Relaxed point defects in Co5Ni4 (I4/mmm)

Each is one defect in a periodic cell, named by the atoms that it adds and removes. Nearby atoms may have rearranged, and its site needn't be the most stable one. Unless it was free, the lattice is the bulk crystal's, which may come from another functional.

One Co vacancy (Co39Ni32, net moment 93.8 μB), relaxed in r2SCAN:
71
Lattice="7.3682 0 -7.0281 0 -7.3682 -7.0281 -7.3682 0 -7.0281" pbc="T T T"
Ni 0 -4.913 -17.574
Ni -3.684 -6.144 -15.812
Co -1.221 -6.147 -15.812
Co 1.221 -6.147 -15.812
Ni 3.684 -6.144 -15.812
Ni -1.225 -3.684 -15.812
Ni 1.225 -3.684 -15.812
Co -2.467 -4.901 -14.056
Ni 0 -4.899 -14.056
Co 2.467 -4.901 -14.056
Ni 0 -2.413 -14.056
Co -6.152 -6.152 -12.306
Co 6.152 -6.152 -12.306
Ni -3.684 -6.144 -12.3
Co -1.221 -6.147 -12.3
Co 1.221 -6.147 -12.3
Ni 3.684 -6.144 -12.3
Co -3.684 -3.684 -12.311
Ni -1.225 -3.684 -12.3
Ni 1.225 -3.684 -12.3
Co 3.684 -3.684 -12.311
Co -1.216 -1.216 -12.306
Co 1.216 -1.216 -12.306
Co -4.911 -4.911 -10.551
Co 4.911 -4.911 -10.551
Co -2.457 -2.457 -10.551
Co 2.457 -2.457 -10.551
Co -2.457 -4.911 -10.534
Ni 0 -4.913 -10.538
Co 2.457 -4.911 -10.534
Co -4.911 -2.457 -10.534
Ni 0 -2.455 -10.546
Co 4.911 -2.457 -10.534
Ni -2.455 0 -10.546
Co 0 0 -10.55
Ni 2.455 0 -10.546
Co -1.216 -6.152 -8.779
Co 1.216 -6.152 -8.779
Co -3.684 -3.684 -8.773
Ni -1.225 -3.684 -8.784
Ni 1.225 -3.684 -8.784
Co 3.684 -3.684 -8.773
Co -6.152 -1.216 -8.779
Ni -3.684 -1.225 -8.784
Co -1.221 -1.221 -8.784
Co 1.221 -1.221 -8.784
Ni 3.684 -1.225 -8.784
Co 6.152 -1.216 -8.779
Ni 0 -4.955 -7.028
Co -2.449 -4.919 -7.028
Co 2.449 -4.919 -7.028
Co -2.467 -2.467 -7.028
Ni 0 -2.47 -7.028
Co 2.467 -2.467 -7.028
Co -4.919 -2.449 -7.028
Co 4.919 -2.449 -7.028
Ni -4.955 0 -7.028
Ni -2.47 0 -7.028
Co 0 0 -7.028
Ni 2.47 0 -7.028
Ni 4.955 0 -7.028
Ni -1.225 -3.684 -5.272
Ni 1.225 -3.684 -5.272
Ni -3.684 -1.225 -5.272
Co -1.221 -1.221 -5.272
Co 1.221 -1.221 -5.272
Ni 3.684 -1.225 -5.272
Ni 0 -2.455 -3.51
Ni -2.455 0 -3.51
Co 0 0 -3.506
Ni 2.455 0 -3.51

One Ni vacancy (Co40Ni31, net moment 95 μB), relaxed in r2SCAN:
71
Lattice="7.3682 0 -7.0281 0 -7.3682 -7.0281 -7.3682 0 -7.0281" pbc="T T T"
Ni 0.001 -4.914 -17.573
Ni -3.702 -6.159 -15.8
Co -1.228 -6.147 -15.812
Co 1.22 -6.144 -15.807
Ni 3.687 -6.141 -15.805
Ni -1.23 -3.685 -15.815
Ni 1.223 -3.678 -15.813
Co -4.914 -4.936 -14.056
Co -2.475 -4.918 -14.056
Ni -0.007 -4.907 -14.056
Co 2.459 -4.888 -14.056
Co -2.464 -2.468 -14.056
Ni -0.006 -2.453 -14.056
Co -6.126 -6.157 -12.316
Ni -3.702 -6.159 -12.313
Co -1.228 -6.147 -12.3
Co 1.22 -6.144 -12.305
Ni 3.687 -6.141 -12.307
Co 6.151 -6.145 -12.3
Co -3.688 -3.687 -12.297
Ni -1.23 -3.685 -12.297
Ni 1.223 -3.678 -12.299
Co 3.68 -3.681 -12.297
Co -1.218 -1.223 -12.3
Co 1.242 -1.211 -12.316
Co -4.91 -4.907 -10.536
Co -2.469 -4.91 -10.547
Ni 0.001 -4.914 -10.539
Co 2.458 -4.907 -10.548
Co 4.899 -4.91 -10.538
Co -4.91 -2.461 -10.548
Co -2.469 -2.458 -10.538
Ni 0.001 -2.454 -10.545
Co 2.458 -2.461 -10.536
Co 4.899 -2.458 -10.547
Ni -2.462 0 -10.54
Co 0 0 -10.536
Ni 2.459 0 -10.541
Co 1.242 -6.157 -8.768
Co -1.218 -6.145 -8.784
Co -3.688 -3.681 -8.787
Ni -1.23 -3.684 -8.787
Ni 1.223 -3.69 -8.785
Co 3.68 -3.687 -8.787
Co -6.126 -1.211 -8.768
Ni -3.702 -1.21 -8.771
Co -1.228 -1.221 -8.784
Co 1.22 -1.224 -8.779
Ni 3.687 -1.227 -8.777
Co 6.151 -1.223 -8.784
Co -2.464 -4.901 -7.028
Ni -0.006 -4.915 -7.028
Co -2.475 -2.451 -7.028
Ni -0.007 -2.461 -7.028
Co 2.459 -2.48 -7.028
Co -4.914 -2.432 -7.028
Co -7.308 0 -7.028
Ni -2.487 0 -7.028
Co -0.014 0 -7.028
Ni 2.46 0 -7.028
Ni 4.935 0 -7.028
Ni -1.23 -3.684 -5.269
Ni 1.223 -3.69 -5.271
Ni -3.702 -1.21 -5.285
Co -1.228 -1.221 -5.272
Co 1.22 -1.224 -5.277
Ni 3.687 -1.227 -5.279
Ni 0.001 -2.454 -3.511
Ni -2.462 0 -3.517
Co 0 0 -3.52
Ni 2.459 0 -3.515
